Relaxed structures: P63/mmc MoSe2(0001) on P-421m AgYTe2(100)

11 cells of MoSe2(0001) on 3 of AgYTe2(100), with [5-4-10] along [01-1]; the film is strained by −1.2% and −3.9% in the plane and +1.6% along its normal. The learned potential PET-MAD placed the film on the substrate, for up to three pairs of terminations. DFT then relaxed up to 6 Å on each side of the interface, with the rest of the substrate held and the rest of the film rigid, and the same atoms of each slab alone.

The interface (21 Ag, 44 Mo, 88 Se, 42 Te and 21 Y atoms), relaxed in r2SCAN+rVV10:
216
Lattice="4.6337 7.1244 0 -9.2674 7.1244 0 0 0 64.8" pbc="T T F"
Te -1.112 2.335 6.684
Te -5.745 9.46 6.684
Te -1.112 9.46 6.684
Y -3.441 3.375 8.276
Y 1.193 3.375 8.276
Y -3.441 10.5 8.276
Ag -0.832 0.658 8.803
Ag -5.466 7.782 8.803
Ag -0.832 7.782 8.803
Te -5.755 5.102 9.618
Te -1.122 5.102 9.618
Te -5.755 12.227 9.618
Te -7.971 8.648 10.577
Te -3.337 8.648 10.577
Te 1.296 8.648 10.577
Ag -4.678 3.663 11.935
Ag -0.044 3.663 11.935
Y -5.608 7.074 11.934
Y -0.974 7.074 11.934
Y 3.659 7.074 11.934
Ag -4.678 10.788 11.935
Te -3.31 5.682 13.362
Te 1.324 5.682 13.362
Te -3.31 12.807 13.362
Te -1.324 2.12 14.04
Te -5.958 9.245 14.04
Te -1.324 9.245 14.04
Ag 0 0 15.482
Y -3.696 3.562 15.482
Y 0.937 3.562 15.482
Ag -4.634 7.124 15.482
Ag 0 7.124 15.482
Y -3.696 10.687 15.482
Te -5.958 5.004 16.924
Te -1.324 5.004 16.924
Te -5.958 12.129 16.924
Te -7.944 8.566 17.602
Te -3.31 8.566 17.602
Te 1.324 8.566 17.602
Ag -4.634 3.562 19.044
Ag 0 3.562 19.044
Y -5.571 7.124 19.044
Y -0.937 7.124 19.044
Y 3.696 7.124 19.044
Ag -4.634 10.687 19.044
Te -3.31 5.682 20.486
Te 1.324 5.682 20.486
Te -3.31 12.807 20.486
Te -1.324 2.12 21.164
Te -5.958 9.245 21.164
Te -1.324 9.245 21.164
Ag 0 0 22.606
Y -3.696 3.562 22.606
Y 0.937 3.562 22.606
Ag -4.634 7.124 22.606
Ag 0 7.124 22.606
Y -3.696 10.687 22.606
Te -5.958 5.004 24.049
Te -1.324 5.004 24.049
Te -5.958 12.129 24.049
Te -7.944 8.566 24.727
Te -3.31 8.566 24.727
Te 1.324 8.566 24.727
Ag -0.051 3.46 26.182
Y -5.598 7.17 26.153
Y -0.963 7.169 26.157
Y 3.671 7.17 26.15
Ag -4.687 10.577 26.189
Ag -0.055 10.576 26.192
Te -3.332 5.588 27.504
Te 1.302 5.591 27.505
Te -3.33 12.711 27.502
Te -1.137 2.015 28.477
Te -5.77 9.133 28.493
Te -1.145 9.13 28.493
Ag -5.462 6.46 29.303
Ag -0.826 6.459 29.317
Ag 3.809 6.473 29.295
Y -3.447 3.736 29.811
Y 1.195 3.74 29.815
Y -3.453 10.875 29.824
Te -5.745 4.796 31.411
Te -1.108 4.773 31.415
Te -5.751 11.95 31.413
Se -1.28 2.96 34.779
Se -4.219 4.258 34.779
Se 1.249 4.909 34.77
Se -7.186 5.559 34.779
Se -1.706 6.213 34.784
Se 3.776 6.855 34.776
Se -4.649 7.497 34.771
Se 0.828 8.145 34.77
Se -7.598 8.793 34.77
Se -2.123 9.441 34.773
Se -5.068 10.727 34.787
Mo 0.557 3.179 36.458
Mo -2.389 4.476 36.464
Mo 3.084 5.122 36.458
Mo -5.343 5.768 36.456
Mo 0.134 6.418 36.459
Mo -8.294 7.066 36.465
Mo -2.818 7.714 36.467
Mo 2.66 8.358 36.465
Mo -5.766 9.002 36.464
Mo -0.286 9.654 36.459
Mo -3.234 10.951 36.465
Se -1.276 2.964 38.148
Se -4.227 4.26 38.145
Se 1.249 4.908 38.144
Se -7.176 5.556 38.149
Se -4.652 7.494 38.149
Se 0.825 8.146 38.147
Se -7.601 8.796 38.149
Se -2.12 9.443 38.15
Se -5.071 10.735 38.148
Se -1.699 6.205 38.151
Se 3.773 6.848 38.15
Se 0.571 3.179 41.397
Se -2.378 4.475 41.397
Se 3.098 5.122 41.397
Se -5.327 5.77 41.397
Se 0.149 6.418 41.397
Se -8.276 7.066 41.397
Se -2.799 7.713 41.397
Se 2.677 8.361 41.397
Se -5.748 9.009 41.397
Se -0.272 9.656 41.397
Se -3.221 10.952 41.397
Mo -1.266 2.967 43.084
Mo -4.215 4.263 43.084
Mo 1.262 4.91 43.084
Mo -7.163 5.558 43.084
Mo -1.687 6.206 43.084
Mo 3.789 6.854 43.084
Mo -4.636 7.501 43.084
Mo 0.84 8.149 43.084
Mo -7.585 8.797 43.084
Mo -2.108 9.444 43.084
Mo -5.057 10.74 43.084
Se 0.57 3.18 44.772
Se -2.379 4.476 44.772
Se 3.098 5.123 44.772
Se -5.327 5.771 44.772
Se 0.149 6.419 44.772
Se -8.276 7.066 44.772
Se -2.8 7.714 44.772
Se 2.676 8.362 44.772
Se -5.749 9.009 44.772
Se -0.273 9.657 44.772
Se -3.221 10.952 44.772
Se -1.258 2.966 48.065
Se -4.206 4.261 48.065
Se 1.27 4.909 48.065
Se -7.155 5.556 48.065
Se -1.679 6.204 48.065
Se 3.798 6.852 48.065
Se -4.627 7.5 48.065
Se 0.849 8.147 48.065
Se -7.576 8.795 48.065
Se -2.1 9.443 48.065
Se -5.049 10.738 48.065
Mo 0.579 3.179 49.752
Mo -2.37 4.474 49.752
Mo 3.107 5.122 49.752
Mo -5.318 5.77 49.752
Mo 0.158 6.417 49.752
Mo -8.267 7.065 49.752
Mo -2.791 7.713 49.752
Mo 2.685 8.36 49.752
Mo -5.74 9.008 49.752
Mo -0.263 9.656 49.752
Mo -3.212 10.951 49.752
Se -1.258 2.965 51.439
Se -4.206 4.261 51.439
Se 1.27 4.908 51.439
Se -7.155 5.556 51.439
Se -1.679 6.204 51.439
Se 3.797 6.851 51.439
Se -4.628 7.499 51.439
Se 0.849 8.147 51.439
Se -7.576 8.794 51.439
Se -2.1 9.442 51.439
Se -5.049 10.737 51.439
Se 0.553 3.178 54.718
Se -2.395 4.473 54.718
Se 3.081 5.121 54.718
Se -5.344 5.769 54.718
Se 0.132 6.416 54.718
Se -8.293 7.064 54.718
Se -2.817 7.712 54.718
Se 2.66 8.359 54.718
Se -5.765 9.007 54.718
Se -0.289 9.655 54.718
Se -3.238 10.95 54.718
Mo -1.283 2.968 56.396
Mo -4.231 4.263 56.396
Mo 1.245 4.911 56.396
Mo -7.18 5.559 56.396
Mo -1.704 6.206 56.396
Mo 3.772 6.854 56.396
Mo -4.653 7.502 56.396
Mo 0.823 8.149 56.396
Mo -7.601 8.797 56.396
Mo -2.125 9.445 56.396
Mo -5.074 10.74 56.396
Se 0.551 3.18 58.081
Se -2.397 4.475 58.081
Se 3.079 5.123 58.081
Se -5.346 5.77 58.081
Se 0.13 6.418 58.081
Se -8.295 7.066 58.081
Se -2.819 7.713 58.081
Se 2.658 8.361 58.081
Se -5.767 9.009 58.081
Se -0.291 9.656 58.081
Se -3.24 10.952 58.081

The strained slab of P63/mmc MoSe2(0001) alone (44 Mo and 88 Se atoms), relaxed in r2SCAN+rVV10:
132
Lattice="4.6337 7.1244 0 -9.2674 7.1244 0 0 0 38.4" pbc="T T F"
Se -1.276 2.957 7.532
Se -4.225 4.252 7.532
Se 1.251 4.9 7.532
Se -7.174 5.547 7.532
Se -1.698 6.195 7.532
Se 3.779 6.843 7.532
Se -4.646 7.49 7.532
Se 0.83 8.138 7.532
Se -7.595 8.786 7.532
Se -2.119 9.433 7.532
Se -5.068 10.729 7.532
Mo 0.558 3.17 9.217
Mo -2.39 4.466 9.217
Mo 3.086 5.114 9.217
Mo -5.339 5.761 9.217
Mo 0.137 6.409 9.217
Mo -8.288 7.056 9.217
Mo -2.812 7.704 9.217
Mo 2.664 8.352 9.217
Mo -5.761 8.999 9.217
Mo -0.284 9.647 9.217
Mo -3.233 10.943 9.217
Se -1.276 2.957 10.903
Se -4.225 4.252 10.903
Se 1.251 4.9 10.903
Se -7.174 5.547 10.904
Se -1.698 6.195 10.904
Se 3.779 6.843 10.904
Se -4.646 7.49 10.904
Se 0.83 8.138 10.904
Se -7.595 8.786 10.904
Se -2.119 9.433 10.904
Se -5.068 10.729 10.903
Se 0.53 3.174 14.187
Se -2.418 4.469 14.187
Se 3.058 5.117 14.187
Se -5.367 5.765 14.187
Se 0.109 6.412 14.187
Se -8.316 7.06 14.187
Se -2.84 7.708 14.187
Se 2.636 8.355 14.187
Se -5.788 9.003 14.187
Se -0.312 9.651 14.187
Se -3.261 10.946 14.187
Mo -1.306 2.962 15.874
Mo -4.255 4.257 15.874
Mo 1.221 4.905 15.874
Mo -7.204 5.553 15.874
Mo -1.727 6.2 15.874
Mo 3.749 6.848 15.874
Mo -4.676 7.496 15.874
Mo 0.8 8.143 15.874
Mo -7.625 8.791 15.874
Mo -2.149 9.439 15.874
Mo -5.097 10.734 15.874
Se 0.53 3.175 17.561
Se -2.419 4.47 17.561
Se 3.057 5.118 17.561
Se -5.368 5.765 17.561
Se 0.109 6.413 17.561
Se -8.316 7.061 17.561
Se -2.84 7.708 17.561
Se 2.636 8.356 17.561
Se -5.789 9.004 17.561
Se -0.313 9.651 17.561
Se -3.262 10.947 17.561
Se -1.298 2.96 20.855
Se -4.247 4.256 20.855
Se 1.23 4.903 20.855
Se -7.195 5.551 20.855
Se -1.719 6.199 20.855
Se 3.757 6.846 20.855
Se -4.668 7.494 20.855
Se 0.809 8.142 20.855
Se -7.617 8.789 20.855
Se -2.14 9.437 20.855
Se -5.089 10.732 20.855
Mo 0.539 3.173 22.542
Mo -2.41 4.469 22.542
Mo 3.066 5.116 22.542
Mo -5.359 5.764 22.542
Mo 0.117 6.412 22.542
Mo -8.307 7.059 22.542
Mo -2.831 7.707 22.542
Mo 2.645 8.355 22.542
Mo -5.78 9.002 22.542
Mo -0.304 9.65 22.542
Mo -3.252 10.945 22.542
Se -1.298 2.96 24.229
Se -4.247 4.255 24.229
Se 1.23 4.903 24.229
Se -7.195 5.551 24.229
Se -1.719 6.198 24.229
Se 3.757 6.846 24.229
Se -4.668 7.494 24.229
Se 0.808 8.141 24.229
Se -7.617 8.789 24.229
Se -2.14 9.437 24.229
Se -5.089 10.732 24.229
Se 0.513 3.172 27.508
Se -2.436 4.468 27.508
Se 3.041 5.115 27.508
Se -5.384 5.763 27.508
Se 0.092 6.411 27.508
Se -8.333 7.058 27.508
Se -2.857 7.706 27.508
Se 2.619 8.354 27.508
Se -5.806 9.002 27.508
Se -0.33 9.649 27.508
Se -3.278 10.944 27.508
Mo -1.323 2.962 29.186
Mo -4.272 4.258 29.186
Mo 1.204 4.905 29.186
Mo -7.221 5.553 29.186
Mo -1.744 6.201 29.186
Mo 3.732 6.848 29.186
Mo -4.693 7.496 29.186
Mo 0.783 8.144 29.186
Mo -7.642 8.791 29.186
Mo -2.166 9.439 29.186
Mo -5.114 10.735 29.186
Se 0.511 3.174 30.871
Se -2.438 4.47 30.871
Se 3.038 5.117 30.871
Se -5.386 5.765 30.871
Se 0.09 6.413 30.871
Se -8.335 7.06 30.871
Se -2.859 7.708 30.871
Se 2.617 8.356 30.871
Se -5.808 9.003 30.871
Se -0.331 9.651 30.871
Se -3.28 10.946 30.871
